Relaxed structures: amorphous SiO2/HfO2 with an oxide layer of 50% Ba and 50% U

Each slab has the added oxide between SiO2 below and HfO2 above. Learned potentials melted, quenched and relaxed it. DFT then relaxed only its middle, for up to 12 steps.

A slab (Ba4Hf24O112Si24U4), relaxed in r2SCAN:
168
Lattice="10.5 0 0 0 10.5 0 0 0 30" pbc="T T F"
O 3.919 6.022 5.243
O 6.755 5.609 5.253
O 9.316 6.219 5.26
O 10.026 8.776 5.259
O 8.464 3.611 5.427
O 1.366 6.71 5.426
O 8.96 0.891 5.642
Si 8.218 5.173 5.826
Si 10.4 7.28 5.827
O 2.693 2.35 5.94
Si 5.292 5.45 5.926
O 5.055 3.831 5.994
O 0.951 0.298 6.107
Si 9.948 10.167 6.11
Si 8.991 2.382 6.346
Si 2.692 6.386 6.277
O 4.995 1.237 6.634
Si 4.161 2.634 6.612
O 0.071 2.704 6.619
Si 1.38 1.749 6.705
O 3.12 7.67 7.171
O 5.299 9.043 7.246
O 5.401 6.365 7.293
O 2.547 5.173 7.37
O 8.339 5.241 7.445
O 10.437 7.407 7.458
O 9.418 9.768 7.608
O 8.08 2.36 7.7
Si 5.199 0.071 7.76
Si 4.609 7.704 7.829
O 3.86 3.095 8.134
O 1.715 1.569 8.269
O 6.625 0.3 8.468
Si 9.597 8.398 8.458
O 3.906 0.121 8.739
Si 3.162 4.442 8.698
O 8.208 7.57 8.727
Si 8.342 5.941 8.886
Si 7.685 1.462 9.036
Si 2.588 0.787 9.387
O 4.417 5.179 9.395
O 4.852 7.945 9.398
O 9.574 5.378 9.742
O 6.968 5.695 9.793
O 10.356 8.453 9.85
O 2.059 4.405 9.863
O 8.686 0.709 10.012
O 6.847 2.528 9.96
O 2.449 7.625 10.164
O 1.704 10.17 10.158
O 3.031 1.813 10.528
Si 5.549 5.369 10.529
Si 1.276 8.68 10.587
Si 3.972 7.747 10.748
Ba 7.159 9.431 11.166
Si 9.573 4.926 11.313
Si 7 3.091 11.482
Si 1.84 4.492 11.472
O 4.846 6.553 11.451
O 0.322 3.917 11.626
O 5.739 4.138 11.556
O 8.311 4.045 11.666
O 4.029 9.02 11.711
Si 3.245 2.027 12.11
O 1.856 5.958 12.156
O 9.757 6.287 12.168
O 0.961 8.418 12.152
O 2.91 3.606 12.288
O 7.17 1.997 12.631
O 4.655 1.508 12.651
Si 0.637 6.928 12.82
O 2.281 1.082 13.05
Ba 9.829 1.234 13.001
O 8.702 9.442 13.152
Hf 4.051 10.093 13.406
O 5.966 9.939 13.523
O 0.713 6.876 14.369
O 7.16 7.443 14.508
O 1.384 3.711 14.688
O 7.287 3.714 14.664
U 6.221 2.227 14.812
O 4.314 3.284 14.941
O 3.712 8.778 14.906
U 7.55 9.198 14.857
Ba 3.214 6.059 14.977
O 7.967 0.724 15.069
U 2.458 2.263 15.305
O 4.135 0.657 15.389
O 0.794 1.1 15.412
Ba 9.839 5.229 16.103
Si 4.154 9.664 16.252
O 5.749 9.412 16.517
O 6.393 2.295 16.736
O 8.295 9.199 16.807
O 1.877 5.815 16.906
O 9.439 2.375 16.994
U 9.909 0.619 17.188
O 2.487 2.614 17.219
O 0.31 9.517 17.218
O 7.897 5.903 17.429
O 3.136 9.595 17.445
Hf 6.955 9.408 18.357
O 8.223 0.578 18.566
O 0.431 4.214 18.746
O 0.376 7.532 18.735
O 5.689 7.72 18.747
O 5.717 0.566 18.791
O 1.026 0.818 18.754
Hf 6.938 2.294 18.846
Hf 1.677 5.925 18.797
O 6.01 4.206 18.904
Hf 1.676 9.228 19
Hf 7.053 6.139 19.054
Hf 1.769 2.654 19.235
O 2.89 7.436 19.371
O 2.998 4.544 19.497
O 8.105 8.182 19.472
O 8.463 3.028 19.721
O 3.476 2.219 20.174
O 3.29 9.686 20.25
Hf 4.67 4.058 20.397
O 8.53 5.817 20.392
Hf 9.782 7.594 20.42
Hf 4.534 7.872 20.397
Hf 4.633 0.599 20.476
Hf 9.804 4.191 20.464
O 0.578 9.17 20.741
O 5.936 2.364 20.785
O 5.456 5.979 20.812
O 0.698 2.697 20.898
O 0.592 5.94 20.856
O 5.828 9.411 20.89
O 4.636 0.675 22.535
O 9.886 0.68 22.532
O 4.64 4.175 22.535
O 9.889 4.181 22.534
O 4.642 7.681 22.538
O 9.893 7.673 22.536
O 1.911 0.674 22.728
O 7.16 0.676 22.732
O 1.915 4.175 22.73
O 7.164 4.176 22.729
O 1.919 7.674 22.729
O 7.167 7.673 22.731
Hf 0.797 2.425 23.016
Hf 6.046 2.426 23.019
Hf 0.799 5.926 23.019
Hf 6.05 5.925 23.02
Hf 0.799 9.423 23.015
Hf 6.048 9.424 23.02
Hf 3.382 0.673 24.117
Hf 8.631 0.675 24.117
Hf 3.382 4.173 24.119
Hf 8.634 4.176 24.119
Hf 3.385 7.674 24.12
Hf 8.636 7.674 24.119
O 2.233 2.423 24.545
O 4.673 2.424 24.487
O 7.483 2.427 24.546
O 9.924 2.428 24.485
O 2.236 5.925 24.549
O 4.677 5.922 24.488
O 7.487 5.925 24.548
O 9.928 5.925 24.491
O 2.235 9.423 24.544
O 4.677 9.426 24.493
O 7.485 9.424 24.546
O 9.926 9.427 24.483

A slab (Ba4Hf24O112Si24U4), relaxed in r2SCAN:
168
Lattice="10.5 0 0 0 10.5 0 0 0 30" pbc="T T F"
O 9.346 1.275 5.246
O 10.116 6.56 5.231
O 10.09 9.16 5.162
O 9.196 4.045 5.377
O 2.081 8.043 5.471
Si 0.441 7.893 5.743
O 7.469 5.895 5.912
Si 9.2 10.285 5.938
Si 9.087 5.543 6.023
O 7.614 9.796 6.034
O 4.703 9.292 6.061
O 5.853 1.203 6.228
Si 9.341 2.633 6.167
O 4.55 5.86 6.218
Si 3.198 8.731 6.543
Si 6.062 10.117 6.573
O 5.995 3.833 6.689
Si 6.083 5.442 6.685
O 8.076 2.392 7.146
O 0.166 2.857 7.069
O 2.293 9.936 7.138
Si 6.465 2.39 7.171
O 10.027 10.475 7.343
Si 3.392 6.002 7.419
O 0.282 7.858 7.385
O 1.754 5.787 7.486
O 9.614 5.577 7.599
O 3.493 7.612 7.696
Si 1.002 10.329 8.037
O 6.267 6.156 8.128
Si 0.398 6.431 8.195
O 6.15 9.936 8.19
O 3.85 4.76 8.389
O 1.461 1.271 8.618
Si 0.568 2.601 8.611
O 6.029 2.026 8.689
O 1.418 3.857 9.229
Si 6.357 0.569 9.371
O 9.733 2.407 9.437
O 0.795 9.466 9.438
Si 2.831 4.536 9.691
Si 6.572 6.159 9.702
O 0.119 6.563 9.743
O 7.869 7.117 9.928
O 7.854 0.661 9.967
O 2.759 6.113 10.19
O 7.031 4.702 10.285
O 3.672 8.802 10.457
O 5.435 0.193 10.616
Si 9.052 1.533 10.598
O 5.314 6.721 10.589
Si 9.309 6.906 10.647
O 3.326 3.606 10.901
Si 3.747 7.217 10.903
Si 0.283 9.5 10.994
O 10.093 0.469 11.234
O 3.123 1.001 11.346
O 9.648 8.333 11.298
Si 4.077 10.169 11.301
O 8.599 2.811 11.545
Si 7.984 4.348 11.568
O 9.148 5.569 11.598
O 1.45 9.102 12.042
Si 3.178 2.469 12.067
O 3.438 7.137 12.479
O 4.269 9.68 12.859
O 1.853 2.723 13.03
O 4.478 2.687 12.989
O 7.271 4.378 12.972
O 7.257 1.119 13.252
Ba 6.142 6.851 13.587
O 10.043 1.664 13.742
U 2.636 8.768 13.835
O 1.901 0.291 13.947
Si 1.103 1.672 14.115
U 8.055 2.422 14.171
Ba 0.31 5.258 14.33
Si 4.713 3.342 14.466
O 4.506 4.941 14.547
O 7.674 9.135 14.595
O 1.105 7.779 14.686
O 8.229 6.295 14.949
O 6.197 2.971 14.993
O 4.003 7.617 15.04
O 8.899 3.687 15.307
O 3.795 2.548 15.542
O 1.07 2.237 15.687
O 2.315 4.891 15.949
O 2.475 9.532 16.006
O 5.833 0.093 16.269
Hf 3.924 5.987 16.333
O 8.274 1.375 16.383
U 7.757 9.567 16.373
O 10.458 10.324 16.645
O 6.078 5.465 16.672
O 9.281 8.086 16.724
Hf 0.791 8.458 16.722
U 8.098 5.855 16.824
O 9.964 5.659 16.882
Hf 4.005 10.38 16.892
Hf 2.518 3.197 16.975
O 6.567 7.914 16.993
Hf 10.05 1.596 17.214
O 2.533 7.201 17.342
Ba 6.119 2.713 17.57
O 3.413 1.475 17.834
O 3.794 4.415 18.129
O 0.8 3.094 18.157
O 8.039 4.25 18.324
O 7.602 9.744 18.43
O 4.389 9.295 18.49
O 1.089 8.897 18.665
Hf 6.255 8.114 19.017
O 9.719 1.041 19.204
Hf 2.872 7.911 19.245
O 4.744 6.837 19.318
O 7.616 6.664 19.401
O 6.758 1.665 19.865
Hf 0.748 3.043 20.146
Hf 3.953 5.104 20.119
Hf 7.746 4.856 20.195
Hf 0.667 10.108 20.241
Hf 7.844 0.168 20.262
Ba 4.223 1.118 20.291
O 1.607 1.328 20.25
O 2.43 6.332 20.251
O 5.879 4.275 20.607
O 2.548 3.715 20.717
O 6.276 9.308 20.662
O 9.459 3.837 20.754
O 2.461 9.231 20.772
O 9.435 9.356 20.822
O 0.719 5.226 22.417
O 4.235 5.223 22.419
O 7.723 5.228 22.42
O 0.724 10.478 22.42
O 4.236 10.473 22.424
O 7.736 10.477 22.422
O 0.725 2.702 22.61
O 4.228 2.697 22.608
O 7.725 2.701 22.612
O 4.232 7.949 22.612
O 0.73 7.952 22.606
O 7.731 7.951 22.617
Hf 2.476 3.816 22.898
Hf 5.976 3.82 22.903
Hf 9.474 3.82 22.901
Hf 2.481 9.068 22.903
Hf 5.983 9.068 22.906
Hf 9.48 9.072 22.904
Hf 0.725 1.235 24.002
Hf 4.229 1.235 24.003
Hf 7.728 1.235 24.003
Hf 0.727 6.486 23.997
Hf 4.23 6.482 24
Hf 7.729 6.483 24.004
O 2.477 2.384 24.428
O 5.974 2.386 24.432
O 9.475 2.387 24.43
O 2.477 5.193 24.362
O 5.978 5.193 24.376
O 9.474 5.194 24.372
O 2.478 7.633 24.428
O 5.978 7.634 24.434
O 9.483 7.635 24.43
O 2.478 10.444 24.37
O 5.984 10.445 24.375
O 9.481 10.444 24.377

A slab (Ba4Hf24O112Si24U4), relaxed in r2SCAN:
168
Lattice="10.5 0 0 0 10.5 0 0 0 30" pbc="T T F"
O 8.869 8.301 5.257
O 10.175 5.834 5.378
O 0.759 0.532 5.515
O 6.502 7.397 5.504
O 6.655 10.052 5.507
O 6.299 2.237 5.644
O 0.396 3.266 5.56
O 8.28 4 5.659
O 0.887 8.255 5.819
Si 10.03 7.358 5.945
Si 7.415 8.677 5.902
Si 9.808 4.388 6.053
O 5.803 4.938 6.056
Si 6.811 3.659 6.25
Si 0.844 1.93 6.365
Si 6.358 0.833 6.488
Si 0.954 9.727 6.5
Si 6.037 6.415 6.699
O 2.39 1.992 6.928
O 4.859 0.7 7.204
O 2.43 9.941 7.168
O 4.779 7.23 7.341
O 7.738 0.859 7.387
O 9.678 7.114 7.508
O 7.6 8.695 7.544
O 10.159 9.803 7.522
Si 3.263 0.778 7.639
O 10.222 1.77 7.565
O 9.866 4.404 7.668
O 6.827 3.411 7.847
O 7.197 6.24 7.858
Si 9.21 0.554 8.034
Si 8.287 7.394 8.276
O 2.878 5.903 8.409
O 4.265 3.652 8.666
Si 3.914 7.117 8.684
O 1.608 3.736 8.931
Si 5.822 3.674 9.102
Si 0.07 4.232 9.086
O 3.133 0.944 9.235
Si 2.981 4.489 9.345
O 9.029 0.3 9.576
O 0.083 5.655 9.819
O 8.758 7.523 9.823
O 3.612 8.172 9.785
O 9.716 3.18 9.942
O 6.113 5.093 9.94
O 6.224 2.797 10.463
O 1.005 7.894 10.536
Si 10.142 6.977 10.604
Si 2.531 1.044 10.771
O 0.999 1.554 10.846
O 3.172 4.905 10.834
Si 2.442 8.419 11.032
Si 8.723 0.095 11.133
Si 10.252 2.487 11.311
Si 6.543 4.231 11.292
O 2.507 9.983 11.254
O 7.167 10.14 11.358
O 3.449 1.89 11.746
O 8.035 4.32 11.832
O 9.461 9.351 11.845
O 9.068 1.51 11.856
O 9.726 6.58 12.118
O 3.022 7.689 12.337
O 0.169 3.626 12.377
O 6.784 6.66 12.406
O 5.568 4.352 12.609
Ba 5.529 1.02 12.755
U 7.704 8.578 12.922
O 5.376 8.857 13.112
Ba 2.658 4.058 13.2
U 9.235 5.002 13.486
Si 6.015 5.711 13.499
Si 4.122 7.941 13.535
O 4.599 6.409 13.931
O 7.641 10.118 14.052
O 8.765 3.48 14.348
O 8.541 7.544 14.302
O 0.492 5.352 14.52
O 6.994 5.357 14.685
O 3.427 8.576 14.824
O 1.304 10.235 14.819
O 2.419 2.304 15.471
Si 2.126 9.12 15.634
O 1.248 7.83 16.034
Ba 7.92 1.465 16.297
O 10.306 2.641 16.29
U 1.114 1.271 16.388
Hf 0.953 5.971 16.436
Ba 7.395 7.491 16.637
O 2.675 4.982 16.87
O 2.606 10 16.937
O 10.051 0.089 17.034
O 6.528 9.913 16.992
O 9.69 5.547 17.09
O 1.282 6.296 18.632
O 4.644 3.55 18.738
O 7.922 3.579 18.705
O 8.244 8.773 18.745
O 4.575 0.818 18.816
O 8.045 0.847 18.844
O 1.29 1.053 18.754
O 1.01 3.76 18.783
O 4.679 6.072 18.803
O 4.526 8.782 18.765
U 2.876 4.809 18.892
O 7.839 6.095 18.888
O 1.054 8.966 18.905
Hf 6.26 10.02 18.896
Hf 9.599 4.789 18.987
Hf 2.877 9.995 19.077
Hf 9.813 10.041 19.069
Hf 6.287 4.742 19.32
Hf 4.587 2.093 20.341
Hf 1.041 2.247 20.337
Hf 8.032 2.151 20.346
Hf 1.065 7.516 20.337
Hf 4.604 7.483 20.34
Hf 8.106 7.495 20.365
O 2.836 3.329 20.474
O 9.75 3.295 20.47
O 6.359 8.546 20.467
O 9.854 6.025 20.632
O 2.842 8.547 20.613
O 9.885 0.794 20.732
O 6.305 3.312 20.695
O 2.832 5.994 20.717
O 9.83 8.579 20.668
O 2.842 0.789 20.788
O 6.306 0.798 20.779
O 6.264 6.024 20.869
O 1.071 1.92 22.453
O 4.574 1.915 22.452
O 8.079 1.919 22.456
O 1.075 7.17 22.465
O 4.577 7.165 22.462
O 8.082 7.168 22.46
O 4.58 9.888 22.647
O 1.078 4.643 22.661
O 4.574 4.639 22.65
O 8.079 4.642 22.655
O 1.079 9.89 22.653
O 8.083 9.891 22.65
Hf 2.829 0.505 22.932
Hf 6.33 0.506 22.936
Hf 9.83 0.51 22.939
Hf 2.827 5.757 22.948
Hf 6.327 5.756 22.942
Hf 9.829 5.759 22.949
Hf 1.076 3.168 24.043
Hf 4.575 3.168 24.038
Hf 8.077 3.17 24.043
Hf 1.079 8.424 24.048
Hf 4.58 8.422 24.042
Hf 8.081 8.422 24.043
O 2.824 1.874 24.404
O 6.326 1.875 24.409
O 9.827 1.877 24.413
O 2.829 7.129 24.419
O 6.332 7.126 24.413
O 9.828 7.129 24.423
O 2.828 4.316 24.475
O 6.323 4.316 24.465
O 9.826 4.319 24.475
O 2.832 9.571 24.466
O 6.33 9.568 24.464
O 9.83 9.573 24.47

A slab (Ba4Hf24O112Si24U4), relaxed in r2SCAN:
168
Lattice="10.5 0 0 0 10.5 0 0 0 30" pbc="T T F"
O 4.819 0.511 5.304
O 2.461 5.691 5.467
O 5.513 8.206 5.455
O 10.147 10.12 5.544
O 2.208 0.648 5.632
O 5.112 5.533 5.644
O 7.657 6.452 5.609
O 1.726 8.403 5.571
O 7.354 10.024 5.571
O 3.628 3.132 5.658
O 10.402 6.494 5.838
Si 5.764 9.775 5.899
Si 3.611 1.467 5.98
Si 6.106 6.777 6.047
Si 3.704 4.766 6.07
Si 1.471 6.856 6.105
Si 1.202 9.896 6.05
Si 8.765 9.824 6.388
Si 8.962 6.721 6.579
O 8.879 8.307 6.984
O 5.441 9.821 7.506
O 8.666 0.412 7.578
O 3.866 1.414 7.581
O 8.414 3.063 7.726
O 3.632 4.993 7.691
O 1.766 6.825 7.714
O 6.324 6.992 7.653
O 1.096 9.805 7.654
O 8.94 5.704 7.859
Si 5.03 0.634 8.397
O 6.371 1.542 8.448
Si 7.987 1.631 8.375
Si 3.048 6.274 8.535
Si 8.961 4.293 8.656
O 4.09 7.516 8.734
O 0.04 3.918 9.016
Si 5.624 7.104 9.142
Si 1.196 9.888 9.238
O 2.197 5.485 9.747
O 1.987 0.648 9.793
O 4.7 0.134 9.853
O 8.485 1.597 9.921
O 8.251 4.649 10.059
O 5.272 5.815 10.132
O 6.433 8.187 10.054
O 0.623 8.818 10.146
Si 1.12 4.349 10.176
O 2.033 3.082 10.662
Si 2.218 1.566 11.175
Si 5.1 0.529 11.361
O 0.064 4.727 11.389
Si 7.999 1.7 11.473
O 3.355 7.176 11.506
O 6.329 1.591 11.558
Si 8.938 4.605 11.551
Si 4.569 6.203 11.637
Si 6.453 8.324 11.703
O 3.727 1.276 11.833
O 8.265 3.203 12.086
O 5.592 9.678 12.094
O 1.168 1.099 12.259
O 5.804 7.009 12.331
O 8.77 0.71 12.418
O 7.927 8.326 12.365
O 8.417 5.719 12.562
Ba 1.491 8.398 12.563
O 4.312 4.924 12.694
Si 8.463 7.132 13.394
U 10.285 1.511 13.94
O 9.925 7.547 13.882
O 10.158 3.355 14.034
O 2.102 5.855 13.985
Ba 5.899 2.949 14.193
Si 3.619 5.355 14.183
O 0.231 10.166 14.513
O 7.369 7.039 14.614
O 4.708 6.403 14.783
O 2.869 9.393 15.012
O 8.631 1.433 15.12
O 3.663 3.984 15.12
O 1.728 1.822 15.174
Si 6.128 6.494 15.603
O 9.594 5.798 15.726
U 0.822 6.36 15.802
O 6.426 4.971 16.101
Ba 8.384 9.392 16.098
U 1.783 10.224 16.203
O 2.459 6.868 16.275
O 6.117 1.127 16.48
Ba 8.627 3.592 16.462
Hf 2.611 2.978 16.588
O 6.08 7.707 16.688
O 1.058 4.331 16.848
O 0.368 8.333 16.786
O 0.381 0.768 16.978
O 3.383 1.079 16.96
O 4.255 3.161 18.129
U 5.428 1.005 18.215
O 4.407 9.632 18.385
O 6.857 2.852 18.523
O 9.738 6.227 18.509
O 4.461 6.253 18.522
O 6.922 9.789 18.451
O 1.736 2.691 18.609
O 9.692 2.753 18.631
O 1.718 9.782 18.605
O 6.989 6.208 18.682
O 1.658 6.304 18.75
Hf 5.701 7.937 18.713
O 9.629 9.808 18.68
Hf 0.439 4.554 18.947
Hf 5.676 4.608 18.851
Hf 0.353 8.032 18.911
Hf 0.32 1.011 19.07
O 4.25 1.105 19.946
Hf 8.209 2.743 20.133
Hf 3.083 2.84 20.103
Hf 3.126 6.309 20.094
Hf 8.357 6.257 20.126
Hf 3.094 9.722 20.084
Hf 8.182 9.804 20.121
O 4.243 4.502 20.338
O 4.223 8.035 20.287
O 9.437 4.51 20.368
O 9.424 8 20.36
O 6.903 1.025 20.501
O 9.413 1.042 20.491
O 1.703 4.455 20.55
O 6.897 8.072 20.497
O 1.745 1.019 20.579
O 6.894 4.475 20.565
O 1.696 8.112 20.552
O 2.82 2.773 22.216
O 8.073 2.773 22.234
O 2.816 6.271 22.216
O 8.068 6.276 22.234
O 2.822 9.786 22.218
O 8.077 9.783 22.235
O 0.291 2.773 22.421
O 5.547 2.775 22.427
O 0.288 6.272 22.417
O 5.543 6.277 22.42
O 0.294 9.775 22.422
O 5.548 9.778 22.426
Hf 1.408 1.025 22.703
Hf 6.662 1.026 22.72
Hf 1.404 4.523 22.7
Hf 6.658 4.526 22.716
Hf 1.403 8.024 22.699
Hf 6.657 8.026 22.717
Hf 4.067 2.774 23.807
Hf 9.325 2.77 23.817
Hf 4.066 6.274 23.805
Hf 9.322 6.271 23.816
Hf 4.07 9.778 23.805
Hf 9.327 9.773 23.817
O 2.777 1.03 24.178
O 5.217 1.025 24.239
O 8.031 1.025 24.196
O 10.474 1.022 24.238
O 2.773 4.526 24.173
O 5.213 4.528 24.234
O 8.027 4.524 24.19
O 10.47 4.522 24.235
O 2.774 8.027 24.168
O 5.213 8.025 24.236
O 8.028 8.025 24.191
O 10.47 8.019 24.233

A slab (Ba4Hf24O112Si24U4), relaxed in r2SCAN:
168
Lattice="10.5 0 0 0 10.5 0 0 0 30" pbc="T T F"
O 3.666 2.724 5.248
O 3.032 5.545 5.172
O 1.016 7.548 5.206
O 10.329 9.98 5.397
O 8.821 7.913 5.473
O 4.324 0.111 5.633
O 6.169 8.656 5.597
O 1.853 0.997 5.78
O 6.963 6.157 5.837
O 3.54 8.05 5.834
O 9.912 2.078 5.893
Si 3.625 4.202 5.938
Si 2.386 6.914 5.854
Si 10.304 8.427 5.875
Si 3.38 1.358 6.1
Si 7.364 7.682 6.14
Si 0.332 0.782 6.215
Si 4.714 9.126 6.178
O 7.902 3.769 6.325
O 5.187 4.408 6.305
O 10.488 4.592 6.617
Si 6.7 4.818 6.683
Si 9.413 3.357 6.76
O 2.556 3.998 7.161
O 1.871 6.428 7.337
O 10.494 8.426 7.505
Si 1.29 4.928 7.573
O 3.558 1.579 7.707
O 7.48 7.823 7.74
O 0.295 0.471 7.819
O 4.841 9.188 7.779
O 9.469 2.91 8.321
O 6.757 5.049 8.294
Si 10.331 9.633 8.594
O 4.723 3.605 8.921
Si 4.089 2.116 9.144
O 0.884 4.566 9.109
O 8.836 9.571 9.188
Si 5.034 9.823 9.237
Si 7.719 8.381 9.255
O 5.233 0.906 9.419
Si 10.151 3.609 9.6
Si 5.746 4.677 9.558
O 0.969 9.485 9.707
O 6.34 9.044 9.859
O 3.762 9.271 10.099
O 3.013 2.178 10.271
O 9.055 4.557 10.287
O 5.106 5.887 10.36
O 8.184 7.304 10.38
O 6.576 3.746 10.662
Si 2.239 9.351 10.655
O 0.107 2.616 10.798
O 2.018 7.88 11.316
Si 7.948 4.119 11.378
O 2.189 0.003 11.755
Ba 2.413 3.826 11.925
O 10.195 6.583 12.039
Si 8.557 6.901 11.952
Ba 5.307 7.634 12.123
O 9.884 0.593 12.323
Si 9.967 2.229 12.303
O 8.427 2.848 12.267
O 7.809 5.448 12.299
Si 1.016 7.433 12.506
O 7.892 7.861 13.018
Si 2.736 0.461 13.214
O 3.448 1.873 13.309
O 0.312 8.667 13.267
O 0.37 2.818 13.474
O 2.05 6.642 13.453
Si 10.459 10.219 13.557
O 3.721 9.729 13.731
O 1.368 0.304 14.127
O 3.927 4.818 14.29
Ba 5.604 2.65 14.461
O 9.222 10.136 14.608
O 6.319 10.424 14.779
O 0.94 4.884 14.89
U 2.774 5.821 15.355
O 4.402 7.744 15.392
Ba 9.613 6.596 15.531
U 4.296 9.582 15.779
O 7.782 1.834 15.862
O 4.195 0.865 16.015
U 7.805 0.007 16.089
Hf 0.627 3.265 16.072
O 0.289 1.262 16.254
O 1.73 6.969 16.299
O 2.41 4.014 16.741
O 5.922 4.025 16.748
O 9.617 4.27 16.767
O 6.211 9.301 16.927
O 2.117 9.679 16.867
O 9.816 9.417 16.978
Si 0.665 10.415 16.995
O 0.726 2.861 18.417
O 7.811 0.175 18.55
O 0.696 0.188 18.644
O 4.186 2.826 18.602
O 7.78 2.871 18.591
U 5.977 4.056 18.616
O 4.164 5.381 18.563
O 7.768 5.413 18.591
O 4.23 8.1 18.583
O 4.271 0.051 18.727
O 0.75 5.369 18.743
O 7.783 8.127 18.723
Hf 9.493 4.107 18.843
O 0.743 8.189 18.838
Hf 2.458 4.062 18.858
Hf 2.551 9.239 19.026
Hf 5.983 9.237 19.024
Hf 9.464 9.21 19.121
Hf 7.76 1.485 20.149
Hf 0.727 1.537 20.185
Hf 4.224 1.466 20.153
Hf 0.76 6.692 20.227
Hf 4.223 6.66 20.159
Hf 7.753 6.665 20.199
O 5.99 2.56 20.308
O 2.442 2.596 20.357
O 9.523 2.608 20.352
O 5.966 7.77 20.436
O 5.971 5.24 20.534
O 2.555 7.806 20.482
O 6.08 0.047 20.611
O 2.447 0.057 20.603
O 9.486 0.071 20.638
O 2.531 5.281 20.611
O 9.444 5.279 20.608
O 9.473 7.781 20.556
O 0.737 1.181 22.298
O 4.244 1.182 22.293
O 7.747 1.177 22.302
O 0.733 6.428 22.298
O 4.243 6.427 22.295
O 7.739 6.427 22.298
O 0.738 3.903 22.487
O 4.24 3.906 22.488
O 7.738 3.899 22.487
O 0.742 9.156 22.49
O 4.246 9.157 22.478
O 7.748 9.152 22.49
Hf 2.488 5.024 22.78
Hf 5.992 5.024 22.782
Hf 9.487 5.022 22.78
Hf 2.495 10.275 22.776
Hf 5.998 10.275 22.776
Hf 9.494 10.275 22.787
Hf 0.74 2.439 23.879
Hf 4.242 2.44 23.877
Hf 7.74 2.438 23.883
Hf 0.738 7.689 23.879
Hf 4.241 7.692 23.872
Hf 7.741 7.687 23.88
O 2.496 1.151 24.244
O 5.992 1.151 24.246
O 2.489 6.403 24.244
O 9.495 1.15 24.259
O 2.489 3.592 24.307
O 5.989 3.593 24.311
O 9.488 3.591 24.308
O 5.992 6.402 24.25
O 9.489 6.398 24.25
O 2.495 8.842 24.301
O 5.989 8.843 24.302
O 9.492 8.84 24.315
